Relaxed point defects in SiO2 (C2/m)

Each is one defect in a periodic cell, named by the atoms that it adds and removes. Nearby atoms may have rearranged, and its site needn't be the most stable one. Unless it was free, the lattice is the bulk crystal's, which may come from another functional.

One interstitial Cu atom (CuO64Si32, charge -1), loosely relaxed in r2SCAN:
97
Lattice="7.8296 6.7744 7.517 -7.8296 6.7744 -7.517 -10.881 6.7744 7.4367" pbc="T T T"
O -7.247 8.712 -4.986
Si -5.768 5.203 -4.592
Si -5.726 8.35 -4.581
O -11.803 9.245 -4.359
O -5.621 6.773 -4.26
O -5.349 4.373 -3.276
O -5.334 9.169 -3.257
O -9.989 8.61 -2.583
O -7.559 9.312 -1.86
Si -5.958 9.544 -1.817
O -8.302 6.805 -1.613
Si -8.796 8.349 -1.53
O -2.996 11.757 -1.524
O -5.661 11.075 -1.45
Si -4.472 12.04 -0.913
O -14.629 11.717 -0.768
O -5.231 4.948 -0.698
O -5.283 8.576 -0.706
O -9.332 8.672 -0.049
O -4.295 11.695 0.682
Si -14.327 11.98 0.794
Si -4.953 5.236 0.866
Si -4.982 8.337 0.858
O -13.927 13.522 1.019
O -4.609 6.789 1.082
O -13.085 11.077 1.29
O -3.683 4.388 1.39
Si -9.959 8.308 1.388
O -3.736 9.219 1.373
Si -0.612 12.047 1.444
Si -0.575 1.545 1.477
O -1.869 11.064 1.631
O -15.653 11.594 1.635
O -1.8 2.569 1.668
Si -3.389 2.827 1.694
O -6.274 4.822 1.712
O -6.32 8.718 1.694
O -11.209 9.274 1.662
Si -12.803 9.528 1.664
Si -3.458 10.784 1.701
O -1.092 13.577 1.74
O -8.828 8.55 2.513
O 0.536 11.636 2.517
Si -7.268 5.218 2.924
Si -7.282 8.317 2.926
O -3.983 11.077 3.207
O -7.039 6.769 3.31
Cu 3.326 5.981 3.674
O -3.858 13.559 4.051
O -6.934 9.228 4.203
Si -3.649 12.012 4.467
Si -3.677 15.111 4.451
O -2.111 11.766 4.892
O -11.537 8.946 4.964
O -10.001 6.804 5.555
O -4.711 15.479 5.635
O 4.668 8.54 5.681
O -9.078 9.285 5.719
Si -7.493 9.526 5.69
Si 1.883 10.798 5.697
O 0.297 11.071 5.661
O -4.62 11.66 5.707
Si -7.575 17.554 5.675
O -9.149 17.855 5.666
Si -10.462 18.802 5.845
Si -10.37 8.343 5.902
O 2.146 9.249 6.037
Si -0.947 12.03 5.971
O -7.273 16 6.037
O -7.168 11.062 6.066
O -6.385 13.536 6.336
Si -6.02 15.095 6.518
O 2.834 6.794 6.589
Si 3.346 8.309 6.573
Si -5.953 11.999 6.572
O -6.761 8.534 6.737
O -10.849 8.435 7.438
O -1.486 11.681 7.439
O -10.864 18.721 7.416
O 3.693 8.711 8.103
O -5.64 11.725 8.126
O -5.689 15.369 8.072
Si -6.46 8.3 8.307
O -5.204 9.199 8.755
Si -2.114 11.996 8.886
O -2.618 13.538 8.916
O -3.326 10.989 9.135
O -7.777 8.707 9.159
Si -4.92 10.734 9.202
O -0.968 11.76 9.994
O -5.565 15.991 10.644
O -5.458 10.947 10.684
O -4.839 13.596 11.566
O 0.875 11.08 11.726
Si -5.376 12.055 11.919
Si -5.125 15.124 11.938
O -3.804 11.537 12.417

One interstitial Cu atom (CuO64Si32, charge +2, atomic moments summing to 1 μB), loosely relaxed in r2SCAN:
97
Lattice="7.8296 6.7744 7.517 -7.8296 6.7744 -7.517 -10.881 6.7744 7.4367" pbc="T T T"
O -7.033 8.672 -5.156
O -11.82 9.31 -4.466
Si -5.652 5.107 -4.425
Si -5.714 8.245 -4.394
O -5.555 6.712 -4.069
O -5.436 9.21 -3.062
O -10.195 8.804 -2.432
O -8.477 6.817 -1.957
O -7.725 9.329 -1.861
Si -6.181 9.541 -1.579
Si -8.955 8.314 -1.548
O -5.801 11.083 -1.294
Si -4.521 12.038 -1.089
O -14.89 11.893 -0.654
O -5.457 5.096 -0.591
O -5.547 8.555 -0.502
O -0.148 1.569 -0.065
O -9.245 8.384 0.024
O -3.73 11.765 0.264
Si -14.292 12.005 0.841
Si -4.854 5.251 0.903
Si -4.924 8.321 0.995
O -12.994 11.069 1.028
O -3.581 4.275 1.098
O -4.436 6.798 1.111
O -13.905 13.562 1.144
O -3.664 9.308 1.172
Si -0.533 1.492 1.484
Si -9.829 8.319 1.523
Si -12.672 9.556 1.513
Si -3.267 10.826 1.521
Si -0.467 12.02 1.525
Si -3.296 2.773 1.619
O -11.084 9.314 1.655
O -1.674 10.975 1.658
O -1.702 2.532 1.805
O -15.42 11.559 1.908
O -0.961 13.53 1.883
O -5.975 4.825 1.975
O -6.064 8.702 2.064
O -15.225 15.603 2.264
O 0.703 11.583 2.535
O -8.666 8.739 2.56
O -3.995 11.303 2.872
Si -7.154 5.158 3.007
O -13.366 9.318 2.958
Si -7.212 8.305 3.127
O -7.157 6.722 3.393
O -3.769 13.65 3.998
Si -3.719 12.067 4.265
O 2.438 11.054 4.431
Si -3.777 15.213 4.384
O -6.939 9.069 4.521
O -2.266 11.63 4.833
O -11.633 8.785 4.855
O 4.297 4.766 5.13
O -4.867 11.672 5.329
O -4.96 15.544 5.413
O -9.966 6.841 5.513
O 4.49 8.815 5.482
O -9.229 17.84 5.589
O -9.259 9.399 5.737
O 0.155 11.061 5.732
Si -7.635 17.6 5.773
Si -10.464 8.351 5.868
Si -7.666 9.546 5.872
Si 1.743 10.816 5.876
Si -1.102 12.055 5.866
Si -10.398 18.88 5.908
O 2.977 6.81 6.246
O -7.268 11.065 6.219
O -6.5 13.574 6.281
O -7.35 16.099 6.296
O 2.063 9.302 6.36
Si -6.009 12.052 6.397
Si 3.362 8.368 6.549
Si -6.078 15.12 6.489
O -7.203 8.607 7.129
O -1.679 11.989 7.367
O -10.787 18.802 7.456
O -5.385 11.817 7.893
O 3.96 8.482 8.044
O -5.472 15.274 7.981
Si -6.408 8.334 8.479
O -5.129 9.29 8.683
Si -1.976 12.061 8.938
Si -4.749 10.831 8.968
O -3.205 11.044 9.248
O -2.458 13.557 9.343
O -0.739 11.573 9.827
O -5.49 11.16 10.453
Cu -6.984 10.181 11.175
O -5.378 13.659 11.459
Si -5.217 12.127 11.786
Si -5.279 15.264 11.815
O 0.888 11.061 11.857
O -3.895 11.702 12.544

One interstitial Zn atom (O64Si32Zn, charge +2), loosely relaxed in r2SCAN:
97
Lattice="7.8296 6.7744 7.517 -7.8296 6.7744 -7.517 -10.881 6.7744 7.4367" pbc="T T T"
O -7.057 8.682 -5.121
Si -5.635 5.08 -4.462
O -11.848 9.321 -4.478
Si -5.727 8.217 -4.399
O -5.595 6.681 -4.082
O -5.434 9.166 -3.054
O -10.194 8.822 -2.468
O -8.486 6.836 -1.96
O -7.732 9.351 -1.841
Si -8.97 8.334 -1.56
Si -6.18 9.53 -1.581
O -5.756 11.065 -1.327
Si -4.499 12.046 -1.085
O -14.835 11.908 -0.663
O -5.443 5.089 -0.622
O -5.564 8.546 -0.494
O -0.12 1.585 -0.046
O -9.307 8.396 0.002
O -3.736 11.779 0.284
Si -14.239 12.016 0.832
Si -4.843 5.249 0.873
Si -4.905 8.311 0.987
O -12.943 11.079 1.026
O -3.575 4.266 1.077
O -4.406 6.79 1.077
O -3.649 9.306 1.142
O -13.85 13.571 1.124
Si -0.532 1.483 1.494
Si -9.824 8.309 1.523
Si -12.656 9.564 1.528
Si -3.262 10.82 1.521
Si -0.456 11.999 1.489
Si -3.312 2.764 1.609
O -11.078 9.295 1.714
O -1.669 10.966 1.658
O -1.725 2.497 1.804
O -5.969 4.842 1.948
O -15.366 11.573 1.9
O -0.922 13.509 1.881
O -6.022 8.684 2.08
O -15.25 15.554 2.233
O 0.748 11.529 2.444
O -8.632 8.734 2.522
O -3.985 11.274 2.881
Si -7.134 5.156 3.003
O -13.375 9.351 2.966
Si -7.193 8.3 3.121
O -7.153 6.718 3.398
O -3.737 13.654 3.945
Si -3.717 12.076 4.253
O 2.442 11.024 4.396
Si -3.779 15.211 4.36
O -6.941 9.081 4.509
O -11.651 8.831 4.891
O -2.278 11.64 4.854
O 4.356 4.814 5.157
O -4.887 11.723 5.305
O -4.958 15.499 5.404
O -9.97 6.874 5.505
O 4.466 8.803 5.476
O -9.184 17.884 5.59
O -9.255 9.421 5.734
O 0.164 11.086 5.689
Si 1.745 10.814 5.845
Si -7.595 17.619 5.77
Si -10.465 8.38 5.877
Si -7.66 9.55 5.865
Si -1.095 12.069 5.863
Si -10.381 18.901 5.873
O -7.257 11.062 6.233
O 2.948 6.806 6.253
O 2.039 9.299 6.343
O -6.533 13.584 6.318
O -7.33 16.119 6.305
Si -6.013 12.069 6.397
Si 3.336 8.363 6.542
Si -6.073 15.122 6.5
O -7.193 8.59 7.103
O -1.63 11.987 7.378
O -10.846 18.796 7.398
O -5.353 11.836 7.876
O 3.934 8.478 8.036
O -5.446 15.289 7.983
Si -6.41 8.33 8.462
O -5.152 9.311 8.69
Si -1.953 12.045 8.944
Si -4.739 10.846 8.958
O -3.189 11.028 9.228
O -2.432 13.543 9.349
O -0.727 11.552 9.846
O -5.488 11.2 10.432
Zn -6.974 10.176 11.179
O -5.339 13.692 11.438
Si -5.184 12.16 11.766
Si -5.282 15.292 11.82
O 0.932 11.061 11.852
O -3.835 11.71 12.458

One interstitial F atom (FO64Si32, charge -1), loosely relaxed in r2SCAN:
97
Lattice="7.8296 6.7744 7.517 -7.8296 6.7744 -7.517 -10.881 6.7744 7.4367" pbc="T T T"
O -7.262 8.695 -4.883
Si -5.718 5.197 -4.56
Si -5.731 8.343 -4.528
O -11.784 9.289 -4.334
O -5.59 6.766 -4.208
O -5.335 9.184 -3.21
O -9.967 8.672 -2.531
O -7.544 9.352 -1.756
Si -5.942 9.556 -1.765
O -8.25 6.824 -1.672
O -3.066 11.632 -1.748
Si -8.773 8.352 -1.494
O -5.631 11.103 -1.427
Si -4.399 12.019 -0.921
O -5.248 4.988 -0.674
O -5.236 8.601 -0.667
O -14.552 11.753 -0.722
O -9.319 8.56 0.001
O -0.083 12.003 -0.027
O 0.08 1.378 0.126
O -4.129 11.747 0.65
Si -14.261 12.026 0.841
Si -4.915 5.239 0.886
Si -4.948 8.334 0.897
O -4.544 6.789 1.108
O -13.903 13.576 1.07
O -3.654 4.343 1.337
O -13.002 11.142 1.33
O -3.722 9.248 1.408
Si -9.923 8.326 1.478
Si -0.587 12.047 1.491
Si -0.568 1.478 1.561
O -1.783 2.525 1.705
Si -3.362 2.796 1.703
O -6.287 8.703 1.72
O -11.157 9.326 1.688
Si -12.747 9.587 1.69
Si -3.393 10.796 1.733
O -1.799 10.999 1.691
O -15.565 11.598 1.698
O -6.211 4.827 1.768
O -1.113 13.525 1.93
O 0.615 11.604 2.485
O -8.771 8.641 2.554
Si -7.237 5.218 2.956
Si -7.242 8.338 2.975
O -13.373 9.25 3.132
O -3.971 11.151 3.201
O -7.05 6.774 3.321
O -3.811 13.613 4.083
O -6.815 9.224 4.242
O 2.465 11.125 4.282
Si -3.611 12.062 4.477
Si -3.648 15.168 4.481
O -11.493 8.298 4.746
O -2.074 11.772 4.882
O 4.72 8.715 5.718
O -9.012 9.347 5.667
Si -7.454 9.562 5.7
Si 1.88 10.799 5.748
O 0.286 11.05 5.748
O -4.559 11.721 5.737
O -4.695 15.539 5.651
Si -7.541 17.611 5.738
O -9.707 6.98 5.769
O -9.111 17.941 5.773
Si -10.438 8.597 6.003
O -7.104 11.112 6.038
Si -0.935 12.064 5.982
O 2.168 9.253 6.114
O -7.259 16.048 6.094
F -11.179 10.086 6.269
O 3.015 6.788 6.397
O -6.343 13.588 6.37
Si -5.991 15.151 6.548
Si 3.418 8.339 6.588
Si -5.914 12.044 6.572
O -6.715 8.625 6.8
O -1.546 11.826 7.446
O -5.622 11.759 8.138
O -5.639 15.431 8.096
O 3.712 8.613 8.154
Si -6.463 8.348 8.362
O -5.214 9.242 8.865
Si -2.098 12.033 8.943
O -2.603 13.564 9.119
O -7.783 8.731 9.22
Si -4.908 10.785 9.221
O -3.312 11.018 9.189
O -0.915 11.7 9.981
O -5.465 11.077 10.703
O -5.607 13.542 11.488
O 0.892 11.103 11.776
Si -5.211 15.063 11.909
Si -5.173 12.057 11.955
O -3.626 11.935 12.376
Si -2.46 12.288 13.469

One interstitial F atom (FO64Si32, charge +1), loosely relaxed in r2SCAN:
97
Lattice="7.8296 6.7744 7.517 -7.8296 6.7744 -7.517 -10.881 6.7744 7.4367" pbc="T T T"
O -7.14 8.787 -5.088
Si -5.673 8.341 -4.608
Si -5.743 5.208 -4.497
O -11.775 9.267 -4.324
O -5.687 6.793 -4.175
O -5.34 4.42 -3.152
O -5.283 9.165 -3.244
O -10.002 8.536 -2.558
O -3.465 11.481 -1.962
O -7.539 9.073 -1.9
Si -5.965 9.135 -1.809
Si -8.865 8.244 -1.47
O -8.444 6.688 -1.435
F -5.715 10.684 -1.164
Si -4.545 12.04 -0.938
O -5.258 8.263 -0.693
O -14.749 11.752 -0.7
O -5.353 5.142 -0.612
O -9.299 8.758 -0.018
O 0.069 11.923 0.078
O -4.152 11.844 0.587
Si -14.302 11.973 0.836
Si -4.915 5.236 0.945
Si -4.927 8.247 0.912
O -13.803 13.494 1.046
O -3.66 4.27 1.243
O -3.754 9.314 1.188
O -13.097 10.984 1.248
O -4.461 6.754 1.268
Si -9.905 8.318 1.414
Si -0.522 1.534 1.473
Si -0.55 12.033 1.55
O -1.842 11.077 1.645
O -1.738 2.553 1.723
Si -3.326 2.776 1.74
O -6.262 8.665 1.718
O -11.173 9.247 1.721
Si -12.769 9.458 1.652
Si -3.425 10.825 1.651
O -6.167 4.779 1.849
O -15.588 11.644 1.764
O -0.986 13.571 1.85
O -8.771 8.534 2.538
O 0.577 11.571 2.608
Si -7.229 5.192 2.993
Si -7.234 8.288 2.968
O -4.03 11.096 3.112
O -7.003 6.745 3.37
O -3.874 13.54 4.014
O -6.879 9.207 4.236
Si -3.688 11.986 4.414
Si -3.693 15.08 4.462
O -11.403 8.713 4.815
O -2.156 11.697 4.851
O -9.942 6.666 5.572
O -4.68 11.6 5.616
O -4.718 15.447 5.642
Si -7.433 9.471 5.731
O 0.243 11.019 5.723
O -9.2 17.691 5.707
O 4.85 8.937 5.764
O -9.005 9.134 5.793
Si 1.841 10.911 5.809
Si -7.594 17.51 5.75
Si -10.307 8.214 5.895
Si -1.064 11.905 6.018
Si -10.413 18.71 5.96
O 3.335 7.004 6.078
O -7.209 11.024 6.102
O 2.234 9.395 6.242
O -7.248 15.987 6.154
O 2.009 6.299 6.319
O -6.404 13.501 6.297
Si -5.973 11.968 6.522
Si -6.004 15.04 6.543
Si 3.548 8.589 6.62
O -6.62 8.542 6.779
O -10.949 8.333 7.369
O -1.674 11.474 7.439
O -5.575 11.718 8.065
O -5.608 15.228 8.097
O 3.819 8.516 8.19
Si -6.333 8.274 8.343
O -5.146 9.228 8.879
Si -2.098 11.967 8.914
O -2.521 13.535 8.865
O -7.666 8.649 9.193
Si -4.918 10.794 9.213
O -3.345 11.078 9.379
O -0.896 11.749 9.957
O -5.614 11.191 10.619
O -5.55 15.894 10.63
O 0.84 11.051 11.805
O -5.322 13.552 11.846
Si -5.297 11.944 11.994
Si -5.106 15.151 11.978
O -3.88 11.492 12.611

One interstitial F atom (FO64Si32, atomic moments summing to 0.8 μB), loosely relaxed in r2SCAN:
97
Lattice="7.8296 6.7744 7.517 -7.8296 6.7744 -7.517 -10.881 6.7744 7.4367" pbc="T T T"
O -7.167 8.786 -4.989
Si -5.731 5.236 -4.518
Si -5.687 8.388 -4.488
O -5.631 6.808 -4.184
O -5.388 4.398 -3.193
O -5.35 9.211 -3.154
O -9.976 8.686 -2.563
O -8.294 6.757 -1.847
O -7.579 9.307 -1.761
O -3.169 11.6 -1.822
Si -5.992 9.561 -1.72
Si -8.79 8.278 -1.554
O -5.724 11.119 -1.391
Si -4.462 12.012 -0.935
O -14.577 11.693 -0.673
O -5.266 4.973 -0.631
O -5.297 8.625 -0.606
O 0.02 1.681 0.02
O -9.312 8.356 -0.042
O -4.135 11.745 0.622
Si -4.915 5.256 0.917
Si -4.905 8.349 0.934
Si -14.263 12.011 0.876
O -13.887 13.563 1.048
O -4.516 6.8 1.109
O -3.629 9.25 1.343
O -3.668 4.345 1.379
O -13.013 11.125 1.378
Si -0.529 1.596 1.534
Si -9.897 8.297 1.45
Si -0.547 12.102 1.479
O -11.102 9.347 1.595
O -1.786 11.099 1.626
O -1.759 2.602 1.736
Si -3.357 2.799 1.704
Si -12.694 9.569 1.651
Si -3.367 10.804 1.689
O -15.573 11.639 1.746
O -6.206 4.881 1.814
O -1.009 13.623 1.816
O -6.164 8.744 1.866
O -8.728 8.691 2.478
O 0.605 11.64 2.507
Si -7.233 5.246 3
Si -7.24 8.372 3.008
O -13.249 9.17 3.109
O -3.976 15.959 3.14
O -3.944 11.108 3.161
O -7.092 6.807 3.369
O -3.735 13.534 4.115
O -6.965 9.264 4.314
Si -3.63 11.968 4.48
Si -3.639 15.105 4.457
O -11.442 8.434 4.897
O -2.14 11.606 4.98
O -9.568 6.647 5.418
O -4.682 11.617 5.646
O -4.688 15.475 5.619
O 4.738 8.646 5.657
O -9.174 9.51 5.724
Si -7.572 9.593 5.768
Si 1.865 10.799 5.782
O 0.266 10.996 5.808
Si -7.493 17.538 5.755
O -9.094 17.76 5.808
Si -10.309 18.81 5.906
Si -0.958 12.016 5.992
Si -10.699 9.253 6.078
O 2.201 9.252 6.093
O -7.232 15.98 6.068
F -11.442 10.651 6.212
O -7.193 11.102 6.19
O 3.005 6.788 6.378
O -6.347 13.555 6.374
Si -5.964 15.103 6.534
Si 3.434 8.327 6.558
Si -5.934 12.018 6.584
O -6.939 8.554 6.831
O -10.868 18.849 7.41
O -1.51 11.942 7.498
O 3.804 8.619 8.1
O -5.543 11.794 8.133
O -5.607 15.423 8.072
Si -6.457 8.331 8.354
O -5.169 9.245 8.696
Si -2.078 12.046 8.998
Si -4.868 10.757 9.174
O -3.277 11.001 9.212
O -7.66 8.763 9.337
O -2.605 13.564 9.253
O -0.905 11.681 10.036
O -5.485 10.99 10.652
O -5.351 13.469 11.491
O 0.918 11.133 11.817
Si -5.195 11.923 11.931
Si -5.145 15.012 11.899
O -3.685 11.653 12.436

One interstitial B atom (BO64Si32, charge +1), loosely relaxed in r2SCAN:
97
Lattice="7.8296 6.7744 7.517 -7.8296 6.7744 -7.517 -10.881 6.7744 7.4367" pbc="T T T"
O -7.335 8.546 -4.914
Si -5.732 5.174 -4.594
O -5.411 6.766 -4.352
Si -5.847 8.275 -4.436
O -11.851 9.225 -4.295
O -5.368 4.383 -3.256
O -5.388 9.176 -3.223
O -9.93 8.673 -2.595
O -7.542 9.338 -1.758
O -3.053 11.667 -1.752
O -8.25 6.808 -1.737
Si -5.955 9.568 -1.731
Si -8.778 8.333 -1.523
O -5.611 11.106 -1.446
Si -4.395 12.03 -0.914
O -14.567 11.737 -0.767
O -5.209 4.974 -0.702
O -5.217 8.593 -0.687
O -9.344 8.521 -0.034
O -0.018 11.735 -0.01
O -4.123 11.745 0.649
Si -14.352 11.967 0.807
Si -4.962 5.24 0.873
Si -4.957 8.323 0.888
O -4.568 6.782 1.102
O -14.138 13.567 1.07
O -3.745 4.332 1.409
Si -9.971 8.316 1.43
O -3.748 9.244 1.415
O -13.068 11.176 1.365
Si -0.655 1.525 1.46
Si -0.62 12.003 1.452
O -1.151 13.54 1.547
O -15.677 11.502 1.612
O -1.857 2.535 1.722
O -6.325 4.868 1.671
O -6.325 8.696 1.675
O -11.164 9.365 1.662
Si -12.752 9.62 1.718
O -1.829 11.001 1.745
Si -3.457 2.786 1.75
Si -3.429 10.786 1.754
O -8.82 8.565 2.532
O 0.544 11.784 2.555
Si -7.27 5.233 2.927
Si -7.274 8.316 2.92
O -13.301 9.305 3.203
O -4.009 11.141 3.217
O -7.039 6.778 3.342
O -6.903 9.238 4.191
O -3.804 13.574 4.161
Si -3.626 12.013 4.513
Si -3.637 15.135 4.522
O -11.446 8.575 4.919
O -2.095 11.709 4.923
Si -7.484 9.621 5.631
O -9.057 9.321 5.729
Si 1.886 10.798 5.734
O 0.298 11.046 5.739
Si -7.477 17.54 5.669
O -9.066 17.797 5.705
O 4.762 8.712 5.788
O -4.593 11.635 5.753
O -4.595 15.504 5.768
O -9.743 6.787 5.912
Si -10.283 8.314 5.992
O -7.178 11.161 5.965
Si -0.929 12.048 5.982
O -7.173 16.005 6.047
Si -10.285 18.801 5.97
O 2.191 9.25 6.056
O 3.025 6.792 6.383
O -6.294 13.573 6.434
Si 3.406 8.34 6.6
Si -5.942 12.019 6.558
Si -5.934 15.131 6.599
O -6.732 8.705 6.778
O -10.823 8.598 7.489
O -1.49 11.86 7.475
O -5.724 11.614 8.114
O 3.658 8.612 8.171
O -5.685 15.457 8.161
Si -6.397 8.333 8.28
B -8.416 10.188 8.733
Si -2.123 12.059 8.935
O -5.249 9.19 8.959
O -7.917 8.955 9.143
O -3.334 11.011 9.135
O -2.71 13.569 9.08
Si -4.913 10.776 9.227
O -0.991 11.782 10.046
O -5.485 11.118 10.69
O -5.377 13.591 11.546
O 0.921 11.087 11.713
Si -5.144 12.051 11.965
Si -5.155 15.132 11.982
O -3.6 11.811 12.374

One interstitial B atom (BO64Si32, charge -1), loosely relaxed in r2SCAN:
97
Lattice="7.8296 6.7744 7.517 -7.8296 6.7744 -7.517 -10.881 6.7744 7.4367" pbc="T T T"
O -7.255 8.608 -4.901
Si -5.72 5.102 -4.569
Si -5.724 8.23 -4.512
O -11.807 9.368 -4.227
O -5.642 6.662 -4.13
O -5.339 9.132 -3.231
O -10.031 8.593 -2.482
O -7.574 9.296 -1.856
O -3.181 11.695 -1.916
Si -5.983 9.55 -1.81
O -5.704 11.117 -1.504
O -8.366 6.806 -1.45
Si -8.821 8.367 -1.441
Si -4.459 12.033 -1.009
O -5.273 4.98 -0.735
O -5.293 8.64 -0.665
O -14.573 11.585 -0.75
O -9.287 8.786 0.031
O 0.073 1.586 0.113
O -4.133 11.698 0.541
Si -4.956 5.217 0.832
Si -14.214 11.83 0.822
Si -5.014 8.321 0.889
O -13.851 13.411 0.972
O -4.594 6.773 1.062
O -3.704 4.306 1.308
O -13.014 10.925 1.31
Si -9.981 8.311 1.413
O -3.787 9.229 1.42
Si -0.586 11.98 1.455
Si -0.594 1.463 1.561
O -1.824 10.962 1.624
O -1.859 2.451 1.714
O -6.263 4.802 1.691
O -6.359 8.66 1.723
O -11.266 9.196 1.668
Si -3.427 10.784 1.671
O -15.59 11.567 1.667
Si -3.446 2.773 1.773
Si -12.906 9.289 1.845
O -1.101 13.485 1.801
O 0.596 11.547 2.461
O -8.877 8.548 2.58
Si -7.283 5.157 2.894
Si -7.337 8.268 2.951
O -3.997 11.205 3.121
O -7.117 6.709 3.291
O -13.441 9.705 3.372
O -3.94 13.647 4.051
O -6.948 9.138 4.245
O 2.442 10.976 4.248
Si -3.684 12.099 4.423
Si -3.733 15.17 4.556
O -2.136 11.873 4.828
O -11.619 9.086 5.185
O -10.12 6.862 5.52
O 0.248 11.107 5.617
Si -7.512 9.486 5.717
Si 1.819 10.771 5.722
O -4.639 11.679 5.655
Si -7.548 17.515 5.659
O -9.104 17.943 5.671
O -9.104 9.291 5.775
O -4.758 15.484 5.757
O -7.368 15.922 5.904
Si -10.42 18.844 5.854
Si -10.418 8.393 5.988
O 4.568 8.973 5.967
O -7.174 11.035 6.016
Si -1.01 12.031 5.973
O 1.992 9.243 6.236
O 2.979 6.823 6.4
O -6.412 13.517 6.383
Si -5.972 11.979 6.539
Si -6.128 15.104 6.57
Si 3.276 8.377 6.723
O -6.81 8.498 6.782
O -1.602 11.511 7.372
O -10.927 18.72 7.38
O -5.679 11.609 8.078
O -6.023 15.516 8.1
Si -6.446 8.17 8.324
O 3.541 8.555 8.317
O -5.188 9.097 8.742
Si -2.119 11.926 8.843
O -2.473 13.496 8.823
O -7.75 8.533 9.231
Si -4.953 10.643 9.153
O -3.379 10.996 9.194
O -0.962 11.626 9.929
O -5.072 14.22 9.865
O -5.575 10.828 10.629
B -5.228 13.806 11.117
O 0.888 11.049 11.705
Si -5.204 11.923 11.784
Si -5.293 15.497 12.146
O -3.725 11.521 12.372

One interstitial B atom (BO64Si32, charge -3), loosely relaxed in r2SCAN:
97
Lattice="7.8296 6.7744 7.517 -7.8296 6.7744 -7.517 -10.881 6.7744 7.4367" pbc="T T T"
O -7.241 8.763 -5.074
Si -5.535 8.653 -4.852
Si -5.717 5.537 -4.495
O -5.443 7.052 -4.174
O -5.439 4.598 -3.182
O -5.649 9.272 -3.197
O -9.902 8.642 -2.674
O -3.184 11.661 -1.775
O -8.323 6.762 -1.656
Si -6.051 9.548 -1.734
Si -8.849 8.292 -1.491
O -7.65 9.34 -1.456
O -5.735 11.086 -1.246
Si -4.481 12.026 -0.898
O -5.256 8.567 -0.683
O -14.626 11.745 -0.671
O -5.219 4.981 -0.615
O -0.169 1.881 -0.153
O -9.669 8.401 -0.115
O 0.093 11.765 0.094
O -4.084 11.828 0.668
Si -4.98 5.287 0.946
Si -4.919 8.371 0.867
Si -14.335 12.104 0.895
O -13.781 13.572 1.072
O -4.538 6.823 1.151
O -3.647 9.287 1.289
Si -0.543 1.656 1.402
Si -10.026 8.322 1.449
O -13.172 11.064 1.387
O -3.767 4.372 1.486
Si -0.55 12.15 1.515
O -1.117 13.665 1.519
O -1.828 2.623 1.672
Si -3.41 2.808 1.697
O -6.346 4.95 1.741
O -6.209 8.776 1.747
O -11.245 9.337 1.703
Si -12.847 9.525 1.667
Si -3.354 10.827 1.705
O -15.671 11.727 1.741
O -1.77 11.111 1.752
O -8.772 8.838 2.325
O 0.553 11.957 2.661
Si -7.388 5.294 2.937
Si -7.306 8.457 2.89
O -4.007 15.922 3.135
O -7.292 6.877 3.229
O -3.949 11.057 3.184
O -3.714 13.503 4.057
O -6.94 9.326 4.173
O -6.926 4.493 4.258
Si -3.593 15.064 4.431
Si -3.629 11.946 4.488
O -11.427 8.552 4.747
O -2.122 11.624 4.986
O -9.05 9.256 5.641
O -4.712 11.628 5.606
O -4.592 15.425 5.644
O 4.782 8.528 5.691
Si -7.439 9.518 5.727
Si -7.484 17.615 5.718
O -9.087 17.772 5.72
O -9.862 6.744 5.795
Si 1.866 10.881 5.759
Si -10.302 8.303 5.913
O 0.26 11.027 5.929
O 2.252 9.313 5.959
O -7.135 16.051 5.951
Si -10.324 18.761 6.01
O -7.229 11.097 6.083
Si -1.012 12.012 6.1
O -6.395 13.567 6.221
O 2.91 6.804 6.419
Si 3.413 8.336 6.521
Si -5.986 12.017 6.549
Si -5.949 15.087 6.472
O -6.581 8.568 6.655
O -1.674 11.876 7.549
O -5.668 15.36 8.036
O 3.684 8.704 8.071
O -5.529 11.906 8.065
O -8.247 8.087 8.435
Si -6.483 8.39 8.381
O -4.876 9.129 8.441
Si -5.275 10.582 9.101
Si -2.305 11.993 9.056
O -3.554 11.093 9.314
O -2.602 13.585 9.333
B -7.269 9.89 9.497
O -1.044 11.62 10.045
O -5.596 15.847 10.624
O -5.506 10.815 10.783
O -5.27 13.398 11.49
Si -5.183 11.838 11.945
Si -5.121 14.952 11.88
O -3.697 11.587 12.546
